Relaxed surfaces of Ni2Pt (Cmcm)

Miller indices refer to the conventional cell with roughly a = 3.6 Å, b = 11.0 Å, c = 3.7 Å. A slab's termination, or an adsorbate's site, needn't be the most stable one. Unless it was free, the lattice is the bulk crystal's, which may come from another functional.

A (131) slab (20 Ni and 10 Pt atoms, net moment 21.7 μB), relaxed in r2SCAN:
30
Lattice="5.1756 0 0 -1.3857 6.7385 0 0 0 22.748" pbc="T T F"
Pt 1.78 2.533 7.123
Ni 0.522 0.324 7.158
Ni 3.133 0.331 7.177
Ni 4.381 2.598 7.151
Pt 0.448 4.888 7.161
Ni 3.055 4.9 7.193
Ni 1.859 1.073 9.231
Pt 4.447 1.058 9.237
Ni 1.804 5.582 9.25
Ni 0.532 3.391 9.265
Pt 3.119 3.389 9.3
Ni -0.799 5.604 9.259
Ni -0.722 4.104 11.346
Pt 0.535 6.308 11.331
Ni 3.122 6.301 11.316
Pt 0.606 1.92 11.417
Ni 3.195 1.928 11.432
Ni 1.863 4.125 11.402
Pt 3.198 4.839 13.448
Ni 0.668 0.417 13.517
Pt 3.255 0.432 13.511
Ni 1.94 2.624 13.489
Ni 4.512 2.646 13.498
Ni 0.609 4.837 13.483
Ni 2.005 1.166 15.59
Ni 4.569 1.159 15.571
Pt 0.693 3.34 15.587
Ni 3.261 3.328 15.555
Ni 1.936 5.63 15.597
Pt -0.639 5.695 15.625

A (131) slab with H2O added as an adsorbate (2 H, 40 Ni, 1 O and 20 Pt atoms, net moment 43.1 μB), relaxed in r2SCAN with the first 36 atoms held:
63
Lattice="3.7899 6.7385 0 -6.5613 6.7385 0 0 0 22.748" pbc="T T F"
Ni -0.795 2.598 5.901
Pt -4.728 4.888 5.911
Ni -2.12 4.9 5.943
Pt 0.448 4.888 5.911
Ni -6.039 7.062 5.908
Ni -3.428 7.069 5.927
Ni -0.864 7.062 5.908
Ni 1.747 7.069 5.927
Pt -4.781 9.272 5.873
Ni -2.18 9.337 5.901
Pt 0.394 9.272 5.873
Ni -3.506 11.639 5.943
Pt -0.728 1.058 7.987
Pt -2.057 3.389 8.05
Ni 0.532 3.391 8.015
Ni -3.371 5.582 8
Ni -0.799 5.604 8.009
Ni 1.804 5.582 8
Ni -4.703 7.811 7.981
Pt -2.114 7.797 7.987
Ni 0.473 7.811 7.981
Pt -3.442 10.128 8.05
Ni -0.854 10.13 8.015
Ni -2.185 12.343 8.009
Ni -0.722 4.104 10.096
Pt -4.64 6.308 10.081
Ni -2.054 6.301 10.066
Pt 0.535 6.308 10.081
Ni 3.122 6.301 10.066
Ni -2.108 10.842 10.096
Pt 0.606 1.92 10.167
Ni -3.312 4.125 10.152
Ni 1.863 4.125 10.152
Ni -3.366 8.666 10.182
Pt -0.78 8.659 10.167
Ni 1.809 8.666 10.182
Ni -0.668 2.644 12.241
Ni -4.571 4.833 12.221
Pt -1.981 4.835 12.193
Ni 0.613 4.847 12.245
Ni -4.62 9.363 12.231
Ni -2.047 9.384 12.245
Ni 0.555 9.358 12.239
Pt -3.372 11.58 12.212
Ni -5.899 7.158 12.256
Pt -3.309 7.168 12.259
Ni -0.72 7.157 12.261
Pt 1.865 7.155 12.284
Ni -0.586 1.18 14.303
Ni -1.914 3.328 14.295
Pt 0.694 3.339 14.33
Ni -3.231 5.63 14.345
Ni -4.548 7.916 14.332
Ni -1.993 7.905 14.315
Ni 0.598 7.921 14.329
Ni -3.293 10.051 14.282
Pt -0.695 10.086 14.338
Pt -0.651 5.698 14.363
Pt -1.989 12.447 14.358
Ni 1.951 5.662 14.474
O 2.019 5.608 16.568
H 2.944 5.381 16.745
H 1.508 4.812 16.777

A (131) slab with NH3 added as an adsorbate (3 H, 1 N, 40 Ni and 20 Pt atoms, net moment 43 μB), relaxed in r2SCAN with the first 36 atoms held:
64
Lattice="3.7899 6.7385 0 -6.5613 6.7385 0 0 0 22.748" pbc="T T F"
Ni -0.795 2.598 5.901
Pt -4.728 4.888 5.911
Ni -2.12 4.9 5.943
Pt 0.448 4.888 5.911
Ni -6.039 7.062 5.908
Ni -3.428 7.069 5.927
Ni -0.864 7.062 5.908
Ni 1.747 7.069 5.927
Pt -4.781 9.272 5.873
Ni -2.18 9.337 5.901
Pt 0.394 9.272 5.873
Ni -3.506 11.639 5.943
Pt -0.728 1.058 7.987
Pt -2.057 3.389 8.05
Ni 0.532 3.391 8.015
Ni -3.371 5.582 8
Ni -0.799 5.604 8.009
Ni 1.804 5.582 8
Ni -4.703 7.811 7.981
Pt -2.114 7.797 7.987
Ni 0.473 7.811 7.981
Pt -3.442 10.128 8.05
Ni -0.854 10.13 8.015
Ni -2.185 12.343 8.009
Ni -0.722 4.104 10.096
Pt -4.64 6.308 10.081
Ni -2.054 6.301 10.066
Pt 0.535 6.308 10.081
Ni 3.122 6.301 10.066
Ni -2.108 10.842 10.096
Pt 0.606 1.92 10.167
Ni -3.312 4.125 10.152
Ni 1.863 4.125 10.152
Ni -3.366 8.666 10.182
Pt -0.78 8.659 10.167
Ni 1.809 8.666 10.182
Ni -0.661 2.648 12.245
Ni -4.562 4.849 12.244
Pt -1.992 4.842 12.218
Ni 0.604 4.836 12.224
Ni -4.621 9.361 12.234
Ni -2.054 9.382 12.241
Ni 0.556 9.362 12.232
Pt -3.364 11.574 12.193
Ni -5.896 7.157 12.257
Pt -3.313 7.151 12.288
Ni -0.724 7.156 12.253
Pt 1.869 7.168 12.259
Ni -0.606 1.168 14.313
Ni -1.907 3.312 14.282
Pt 0.693 3.348 14.34
Ni 1.948 5.632 14.346
Ni -4.581 7.927 14.316
Ni -1.97 7.921 14.297
Ni 0.629 7.918 14.33
Ni -3.301 10.065 14.292
Pt -0.694 10.077 14.325
Pt -0.598 5.71 14.354
Pt -2.035 12.442 14.362
Ni -3.216 5.664 14.522
N -3.19 5.647 16.544
H -3.803 4.913 16.883
H -2.25 5.469 16.884
H -3.509 6.531 16.926
